Relaxed structures: amorphous As24Ge11.5Ga9Se55.5

A learned potential made each cell by melting and quenching, and set its density. DFT then relaxed only the atoms.

A cell of the glass (As19Ga7Ge9Se44), relaxed in r2SCAN-D3:
79
Lattice="13.2165 0 0 0 13.2165 0 0 0 13.2165" pbc="T T T"
Se 2.66 5.355 0.149
Se 10.531 1.542 1.145
Se 3.262 11.357 1.361
Ge 3.915 0.491 1.523
As 6.529 5.789 1.602
Se 12.528 11.698 1.633
As 8.309 0.426 1.695
As 7.96 2.871 1.704
Se 4.829 7.417 1.938
Ga 10.264 7.634 2.019
Se 1.788 1.378 2.14
Se 9.146 9.845 2.337
Se 9.404 5.47 2.574
Ge 1.359 12.306 2.575
As 5.793 3.657 2.773
As 11.564 4.605 3.213
Ga 11.474 10.297 3.205
Se 5.423 0.282 3.351
As 5.265 11.046 3.379
As 11.009 2.146 3.46
Se 12.181 8.03 3.538
Se 2.135 4.76 3.612
Ga 3.603 6.633 3.857
Se 2.138 8.569 3.918
Se 8.817 2.102 4.462
Ge 3.259 10.416 4.744
As 7.197 4.057 4.832
Ga 8.716 9.921 4.774
Se 1.536 12.039 4.901
Se 10.627 11.504 5.161
As 2.932 3.168 5.252
Se 6.813 11.231 5.535
Se 11.28 5.009 5.635
Se 5.14 6.341 5.657
Ga 11.099 7.452 5.657
Se 8.773 7.894 5.912
Se 6.068 2.392 6.215
Se 0.9 2.443 6.263
Ge 3.561 4.988 6.844
As 5.844 9.346 6.945
Se 10.442 1.461 7.029
Ga 0.085 4.511 7.094
Se 3.688 10.337 7.093
Se 1.661 6.294 7.269
Se 12.505 8.594 7.297
Ge 11.443 10.64 7.278
Se 12.975 12.37 8.034
Ge 6.4 3.227 8.432
Ga 10.232 3.101 8.826
Se 8.301 4.525 8.784
Se 9.652 11.118 8.771
Ge 10.616 0.072 8.861
Se 4.683 4.807 8.968
Se 11.971 4.696 9.051
As 6.372 9.814 9.374
As 1.106 10.862 9.521
Se 6.152 1.11 9.557
Se 9.65 7.739 9.878
As 4.106 9.438 10.027
Se 2.722 12.584 9.981
Se 2.255 2.984 10.065
As 7.318 7.629 10.404
As 0.162 1.802 10.539
Se 10.115 1.42 10.673
Se 0.99 6.873 10.721
Ge 1.359 4.628 11.515
Se 0.023 11.205 11.601
As 1.377 0.035 11.9
Ge 6.529 1.494 11.902
Se 4.478 8.126 11.867
As 9.98 9.125 11.853
Se 12.789 3.321 12.341
As 7.909 3.438 12.48
Se 6.132 5.053 12.515
Se 7.657 8.697 12.53
As 2.108 7.569 12.716
Se 4.254 1.689 12.762
Se 7.548 12.75 12.808
Se 11.341 7.629 13.122

A cell of the glass (As19Ga7Ge9Se44), relaxed in r2SCAN-D3:
79
Lattice="13.2165 0 0 0 13.2165 0 0 0 13.2165" pbc="T T T"
Se 3.338 3.696 0.08
Se 12.971 12.464 0.099
Se 6.924 3.197 0.588
Se 4.16 12.382 0.567
As 5.277 4.966 0.705
Ga 0.43 8.566 0.935
Se 4.581 8.319 1.129
Se 9.212 12.216 1.059
Se 11.26 9.117 1.31
Se 0.833 6.34 1.545
Se 10.522 3.139 1.659
As 11.414 11.657 1.737
Ga 3.833 10.466 1.905
Ge 8.376 3.91 2.329
As 5.834 12.781 2.283
Se 8.353 6.326 2.38
Se 1.417 10.169 2.494
Se 4.716 5.107 3.095
Se 5.32 1.734 3.336
As 4.178 7.42 3.284
As 11.243 8.032 3.547
Se 1.232 0.498 3.696
As 10.93 2.026 3.772
As 0.131 6.741 3.756
Se 4.856 11.318 3.92
Se 8.8 0.866 3.98
Se 6.339 8.379 4.285
As 1.401 8.77 4.505
As 7.873 2.982 4.596
As 7.605 6.323 4.661
As 2.257 2.381 4.836
As 12.393 9.884 4.817
Se 10.133 3.732 5.28
As 4.33 1.237 5.487
Se 9.214 7.774 5.788
Ge 0.56 13.094 5.898
Se 11.453 12.899 6.002
Se 2.056 11.26 6.26
Se 5.049 3.224 6.601
As 5.577 8.789 6.602
Se 1.268 1.851 6.971
Se 4.847 6.522 6.96
Se 11.767 9.268 7.007
Se 8.344 10.898 7.15
As 7.865 8.552 7.659
Se 12.247 4.758 7.839
Ge 11.011 11.447 7.997
Se 8.464 4.745 8.071
As 4.802 12.111 8.062
Se 7.914 1.07 8.167
Se 1.34 7.852 8.221
Ga 1.95 10.254 8.445
Ga 5.801 2.182 8.663
Ge 7.125 12.176 8.831
Ga 3.416 6.717 8.866
Ge 10.422 3.905 9.12
Se 2.784 4.228 9.172
As 10.925 1.44 9.364
Se 4.154 10.205 9.398
Se 0.43 11.871 9.437
Se 4.165 0.648 9.535
Ge 0.437 4.086 9.557
Se 10.99 7.606 9.581
Ga 0.03 7.541 10.255
Se 13.141 1.952 10.357
Ge 7.783 4.947 10.364
Se 5.834 3.709 10.546
Se 4.07 7.169 11.101
Se 10.484 10.361 11.184
Se 7.156 11.585 11.153
Se 7.661 7.165 11.253
Ge 12.735 11.023 11.443
As 9.921 4.444 11.486
Ga 2.917 5.149 11.497
Se 0.339 5.513 11.538
Se 9.944 1.304 11.575
As 10.034 6.931 11.709
Se 1.031 9.192 11.86
Ge 9.288 12.274 11.882

A cell of the glass (As19Ga7Ge9Se44), relaxed in r2SCAN-D3:
79
Lattice="13.2165 0 0 0 13.2165 0 0 0 13.2165" pbc="T T T"
As 9.352 5.225 0.22
Se 4.807 5.047 0.266
Ge 5.131 7.448 0.283
As 11.816 5.333 0.742
Ge 9.467 8.886 0.863
Se 5.771 1.253 1.088
Se 8.056 10.81 1.084
Ge 8.546 1.008 1.207
Se 1.961 3.339 1.334
Ga 6.109 3.577 1.801
Se 8.53 6.871 1.79
Se 8.579 3.611 1.956
Se 11.398 9.579 2.04
As 3.914 9.969 2.418
Se 5.617 8.278 2.463
Se 2.378 0.01 3.006
Ge 4.68 0.21 3.038
Se 12.439 2.252 3.201
As 1.609 2.443 3.555
Se 2.048 8.719 3.731
As 3.159 6.513 3.827
Se 5.429 11.305 3.789
Se 11.01 12.334 4.031
Se 5.282 3.857 4.067
Se 1.141 5.297 4.065
Ge 10.833 9.013 4.305
Se 11.38 6.723 4.533
Se 7.989 0.958 4.83
As 5.661 1.626 4.823
Se 8.565 8.714 5.005
As 11.615 1.186 5.231
As 0.685 11.485 5.167
As 9.258 6.449 5.577
As 11.558 10.831 5.832
Se 4.284 7.196 5.97
Se 0.388 0.388 6.291
Ga 2.272 8.606 6.305
Ga 0.873 5.195 6.533
Se 11.955 4.021 6.566
As 8.259 12.939 6.867
Se 4.761 1.139 6.968
Se 2.158 10.887 6.966
Se 2.526 3.687 7.306
Se 6.434 4.396 7.359
Se 0.568 7.411 7.359
As 5.908 12.248 7.357
Ga 4.255 5.255 7.602
Se 9.816 6.771 8.024
Se 6.499 8.332 7.99
Ga 7.473 6.197 8.5
Se 8.319 1.266 8.719
Se 11.759 3.375 8.799
Se 3.76 10.075 9.68
As 6.591 13.134 9.685
Se 11.432 12.694 9.809
Se 2.04 0.387 9.879
Se 3.718 6.179 9.873
Ga 5.172 8.175 9.917
As 10.799 5.275 9.973
Se 7.98 11.236 10.475
As 12.992 6.209 10.6
Se 4.718 2.361 10.839
Se 7.533 5.322 10.761
Ga 5.281 4.661 10.94
As 2.31 2.535 10.978
Ge 0.163 12.782 11.09
As 6.749 8.072 11.818
Se 12.476 4.178 11.894
Se 10.228 8.305 11.9
Ge 3.013 10.159 11.878
Ge 10.014 12.297 11.863
Se 8.981 1.369 12.102
Se 0.731 10.674 12.177
Ge 6.603 10.438 12.411
As 12.359 7.483 12.712
Se 4.584 11.679 12.922
Se 12.991 0.968 12.965
Se 2.845 8.058 13.06
As 2.158 1.364 13.204

A cell of the glass (As19Ga7Ge9Se44), relaxed in r2SCAN-D3:
79
Lattice="13.2165 0 0 0 13.2165 0 0 0 13.2165" pbc="T T T"
Se 11.832 6.149 0.157
Se 12.077 9.643 0.238
Ga 5.992 0.873 0.398
As 12.183 12.076 0.366
Se 7.874 5.233 0.585
Ge 9.581 6.867 0.584
Se 2.011 5.772 1.095
As 8.29 11.415 1.235
As 0.816 9.038 1.375
Se 5.344 8.154 1.451
As 13.006 2.448 1.741
Se 4.561 12.638 1.694
As 3.493 4.063 2.02
Se 6.991 2.308 2.079
Ge 12.131 4.767 2.156
As 9.627 0.035 2.316
Se 1.321 11.11 2.491
Se 9.818 8.082 2.613
As 1.986 2.199 2.88
As 6.391 11.901 2.912
Se 10.071 4.206 3.216
As 1.883 6.858 3.256
As 6.625 8.296 3.534
As 7.648 0.728 3.71
Se 10.62 11.476 3.676
Se 3.758 5.343 4.04
Se 13.007 5.998 3.966
Ge 9.333 6.313 4.114
Se 6.982 6.033 4.29
As 12.916 11.808 4.28
Se 4.632 8.794 4.738
Se 1.196 2.671 5.107
Se 4.971 2.095 5.194
Se 12.869 9.677 5.403
Ge 5.814 10.804 5.469
Se 10.899 1.678 5.668
Ga 3.276 3.634 5.863
Se 3.681 11.81 6.014
Se 10.313 7.144 6.08
As 11.777 3.706 6.593
Se 0.925 6.853 6.778
Ge 4.535 0.586 6.949
Se 9.494 11.381 6.917
Se 7.779 4.338 7.201
Ge 11.74 10.507 7.334
Ga 10.775 0.257 7.555
Ga 8.723 6.545 7.78
Se 3.808 4.589 7.95
Se 12.89 12.439 8.025
Se 6.539 0.483 8.241
As 9.815 3.814 8.238
Ga 1.554 5.156 8.32
Se 7.313 8.443 8.33
Se 0.064 3.174 8.355
Ge 0.936 8.347 8.663
Se 3.058 1.115 8.766
Se 3.513 8.825 8.957
Se 11.093 8.981 9.016
As 8.858 10.048 9.065
Se 9.62 1.48 9.32
As 2.924 11.171 9.468
Se 10.009 5.607 9.698
Ge 4.988 0.598 10.079
Se 1.142 6.451 10.447
Se 4.781 11.595 10.928
Ga 3.214 7.593 11.057
Ga 11.194 1.053 11.165
Se 0.52 1.201 11.168
As 1.118 10.636 11.155
Se 5.084 6.177 11.445
Se 10.917 11.978 11.549
Se 5.155 2.209 11.777
Se 8.588 8.318 12.188
Se 10.842 2.954 12.504
As 0.008 3.222 12.604
Se 7.568 12.631 12.568
Se 2.611 9.468 12.71
As 1.271 12.624 12.651
Ge 6.63 7.083 12.982

A cell of the glass (As19Ga7Ge9Se43), relaxed in r2SCAN-D3:
78
Lattice="13.155 0 0 0 13.155 0 0 0 13.155" pbc="T T T"
Ge 5.036 4.295 0.074
Se 5.804 6.514 0.202
Se 10.533 12.781 0.175
Se 11.823 8.858 0.254
As 8.276 4.323 0.617
Ga 2.643 1.486 0.685
Se 2.716 4.126 0.677
Se 6.35 9.615 0.755
Se 0.269 1.712 1.147
As 6.465 2.621 1.237
As 2.761 10.381 1.165
Ga 12.765 12.497 1.187
As 9.644 10.895 1.429
Se 4.116 0.122 1.998
Se 12.746 5.401 2.215
Ga 12.639 7.897 2.299
Se 1.914 8.215 2.309
Se 7.979 12.4 2.281
Ga 2.053 5.73 2.379
As 8.913 7.771 2.644
As 6.686 8.733 2.99
As 2.502 11.854 3.152
Ga 12.872 1.358 3.521
Se 12.226 12.23 3.492
Se 10.948 2.924 3.671
Ge 7.376 10.914 4.03
As 3.674 3.281 4.075
Se 6.479 5.221 4.058
As 8.833 5.761 4.17
Se 3.958 10.312 4.273
Se 7.718 1.392 4.511
Se 12.273 8.595 4.537
As 11.986 4.955 4.589
Se 2.911 5.432 4.576
Ge 9.917 8.678 4.69
Se 1.346 2.066 5.174
As 5.462 11.932 5.259
Ge 6.77 3.344 5.509
Se 9.258 10.786 5.477
Ge 9.682 2.091 5.652
As 0.447 4.007 6.096
Se 9.019 7.084 6.189
Se 4.588 2.812 6.251
Se 11.154 0.593 6.696
Se 8.641 3.735 7.017
Se 5.959 10.709 7.246
Se 2.387 12.466 7.634
Se 2.385 8.785 8.121
Se 12.274 10.445 8.118
Ge 4.535 12.028 8.632
Se 1.086 5.791 8.767
Se 5.71 0.881 8.868
Ge 11.023 1.431 8.968
Se 11.19 3.781 9.049
As 1.36 10.796 9.025
Se 5.819 7.663 9.238
Se 9.088 0.306 9.803
Ge 3.871 8.685 9.984
As 0.186 4.055 10.208
Se 10.18 8.309 10.228
Se 12.67 0.466 10.366
Se 8.57 5.675 10.359
As 11.842 9.994 10.443
As 0.661 7.41 10.494
Se 4.276 10.932 10.729
Se 4.867 4.109 10.858
Ge 10.785 12.22 10.917
Ga 5.047 1.614 11.036
Ga 6.346 6.169 10.991
Se 2.766 1.227 11.512
As 8.391 3.514 11.459
Se 2.754 7.554 11.741
Se 12.718 5.7 11.857
Se 6.724 1.025 12.639
As 9.747 7.808 12.603
As 8.366 9.943 12.694
Se 1.075 11.239 12.94
Se 10.209 3.155 12.968

A cell of the glass (As19Ga7Ge9Se44), relaxed in r2SCAN-D3:
79
Lattice="13.2165 0 0 0 13.2165 0 0 0 13.2165" pbc="T T T"
Se 2.557 8.698 0.119
Se 13.178 3.624 0.335
Ga 11.08 5.04 0.346
As 7.937 0.833 0.35
Ge 7.69 5.097 0.419
Ge 0.882 10.179 0.968
Ge 2.371 6.506 1.125
Se 5.999 9.978 1.066
Se 8.423 7.178 1.315
Se 4.02 1.702 1.499
Se 4.638 6.047 1.67
Se 1.803 12.215 1.713
Se 10.78 1.19 2.003
As 7.675 11.358 2.108
Se 7.38 3.591 2.161
Ga 13.21 4.294 2.755
Se 10.863 5.093 2.763
Ga 9.557 3.003 2.974
Se 13.071 9.547 2.99
Se 5.603 1.12 3.124
Se 1.174 6.348 3.126
As 13.062 11.977 3.189
As 5.564 11.922 3.371
Se 8.44 9.73 3.759
Se 0.487 2.371 4.041
Se 4.138 8.734 4.865
Se 10.289 12.496 4.985
As 3.003 12.28 5.126
Se 4.052 4.039 5.192
Se 8.942 2.998 5.283
Se 7.328 6.256 5.289
As 0.585 12.194 5.64
Se 6.482 12.302 5.569
As 8.538 11.009 5.75
Ga 1.672 3.398 5.803
As 9.141 7.649 5.911
As 5.615 2.482 6.251
Se 10.994 6.196 6.285
Ga 5.597 7.5 6.343
Se 0.833 9.9 6.314
Ge 9.844 1.163 6.376
As 3.238 10.205 6.52
Se 0.975 5.52 6.593
As 3.749 0.747 6.872
Ge 4.438 5.441 7.238
Se 1.934 1.947 7.713
Se 11.598 1.95 7.769
Se 8.338 0.564 8.138
Se 6.358 8.935 8.121
As 8.675 8.611 8.179
Se 5.809 3.688 8.267
As 2.328 5.367 8.566
Ga 11.193 6.331 8.614
Se 4.724 12.767 8.675
Se 2.576 7.77 8.875
Se 11.949 8.656 9.241
As 10.17 1.239 9.576
Se 1.089 11.948 9.578
Se 8.979 6.633 9.659
Se 12.36 4.752 9.957
Se 10.9 12.174 9.969
As 0.935 8.493 10.447
Ge 3.069 12.906 10.371
Ga 10.321 8.178 11.068
Se 2.939 1.896 11.223
Ge 0.215 6.334 11.335
As 12.804 12.645 11.366
Se 5.849 7.414 11.523
Se 6.766 1.611 11.624
Se 8.891 9.934 11.786
Se 9.336 4.355 12.102
Se 4.261 11.847 12.121
Ge 4.688 0.966 12.55
As 1.758 4.913 12.552
Se 12.309 10.648 12.626
As 5.415 5.387 12.7
As 10.088 1.239 12.943
Se 11.791 7.273 12.893
Ge 7.364 8.577 12.955
